Relaxed surfaces of Sb4Te2S (R-3m)

Miller indices refer to the conventional cell with roughly a = 4.3 Å, c = 41.6 Å. A slab's termination, or an adsorbate's site, needn't be the most stable one. Unless it was free, the lattice is the bulk crystal's, which may come from another functional.

A (0001) slab (1 S, 4 Sb and 2 Te atoms), relaxed in r2SCAN+D4 with the first 3 atoms held:
7
Lattice="4.1872 0 0 -2.0936 3.6262 0 0 0 25.5285" pbc="T T F"
S 2.094 1.209 10.51
Sb 0 0 12.149
Te 0 2.417 13.881
Te 0 0 7.134
Sb 0 2.417 8.853
Sb 2.094 1.209 16.894
Sb 0 0 18.47

A (1 0 -1 10) slab (8 S, 32 Sb and 16 Te atoms), relaxed in r2SCAN+D4 with the first 18 atoms held:
56
Lattice="8.3744 0 0 0 18.6358 0 0 0 25.32" pbc="T T F"
Sb 0 13.836 11.23
Sb 4.187 13.836 11.23
Sb 2.094 11.856 11.33
Sb 6.281 11.856 11.33
Te 0 8.837 12.314
Te 4.187 8.837 12.314
Sb 2.094 6.735 12.517
Sb 6.281 6.735 12.517
S 0 4.704 12.66
S 4.187 4.704 12.66
Sb 2.094 2.673 12.803
Sb 6.281 2.673 12.803
Te 0 0.571 13.006
Te 4.187 0.571 13.006
Sb 2.094 16.188 13.99
Sb 6.281 16.188 13.99
Sb 0 14.208 14.09
Sb 4.187 14.208 14.09
S 0 18.231 7.287
Te 0 14.224 7.482
Sb 2.108 16.109 7.517
Sb 6.266 16.109 7.517
Te 4.187 14.071 7.707
Sb 2.096 10.903 8.688
Sb 6.278 10.903 8.688
Sb 0 8.988 9.179
Te 2.053 6.287 9.327
Te 6.322 6.287 9.327
Sb 4.187 9.032 9.377
Sb 0 0.038 9.599
Sb 0 4.37 9.685
Sb 4.187 4.371 9.902
Sb 4.187 0.42 9.99
S 2.221 2.315 10.294
S 6.153 2.315 10.294
Te 2.137 16.766 10.31
Te 6.237 16.766 10.31
S 1.966 7.093 15.026
S 6.409 7.093 15.026
Te 2.05 11.278 15.01
Te 6.324 11.278 15.01
Sb 0 8.988 15.33
Sb 0 5.037 15.418
Sb 4.187 5.038 15.635
Sb 4.187 9.37 15.721
Sb 0 0.376 15.943
Te 2.134 3.121 15.993
Te 6.24 3.121 15.993
Sb 4.187 0.42 16.141
Sb 2.091 17.14 16.632
Sb 6.284 17.14 16.632
Te 0 13.973 17.613
Sb 2.079 11.935 17.803
Sb 6.295 11.935 17.803
Te 4.187 13.82 17.838
S 4.187 9.813 18.033

A (1 0 -1 10) slab (8 S, 32 Sb and 16 Te atoms), relaxed in r2SCAN+D4 with the first 18 atoms held:
56
Lattice="8.3744 0 0 0 18.6358 0 0 0 25.32" pbc="T T F"
Sb 0 13.836 11.23
Sb 4.187 13.836 11.23
Sb 2.094 11.856 11.33
Sb 6.281 11.856 11.33
Te 0 8.837 12.314
Te 4.187 8.837 12.314
Sb 2.094 6.735 12.517
Sb 6.281 6.735 12.517
S 0 4.704 12.66
S 4.187 4.704 12.66
Sb 2.094 2.673 12.803
Sb 6.281 2.673 12.803
Te 0 0.571 13.006
Te 4.187 0.571 13.006
Sb 2.094 16.188 13.99
Sb 6.281 16.188 13.99
Sb 0 14.208 14.09
Sb 4.187 14.208 14.09
S 0 18.29 7.293
Te 0 14.269 7.452
Sb 2.109 16.156 7.509
Sb 6.266 16.156 7.509
Te 4.187 14.115 7.691
Sb 2.102 10.906 8.687
Sb 6.273 10.906 8.687
Sb 0 9 9.168
Te 2.065 6.278 9.304
Te 6.31 6.278 9.304
Sb 4.187 9.026 9.377
Sb 0 0.077 9.606
Sb 0 4.393 9.788
Sb 4.187 4.363 9.825
Sb 4.187 0.407 9.986
S 2.211 2.328 10.307
S 6.164 2.328 10.307
Te 2.136 16.787 10.309
Te 6.239 16.787 10.309
S 1.977 7.08 15.013
S 6.398 7.08 15.013
Te 2.052 11.257 15.011
Te 6.323 11.257 15.011
Sb 0 9.001 15.334
Sb 0 5.045 15.495
Sb 4.187 5.015 15.532
Sb 4.187 9.331 15.714
Sb 0 0.382 15.943
Te 2.123 3.13 16.016
Te 6.252 3.13 16.016
Sb 4.187 0.408 16.152
Sb 2.085 17.138 16.633
Sb 6.289 17.138 16.633
Te 0 13.929 17.629
Sb 2.079 11.888 17.811
Sb 6.296 11.888 17.811
Te 4.187 13.775 17.868
S 4.187 9.754 18.027
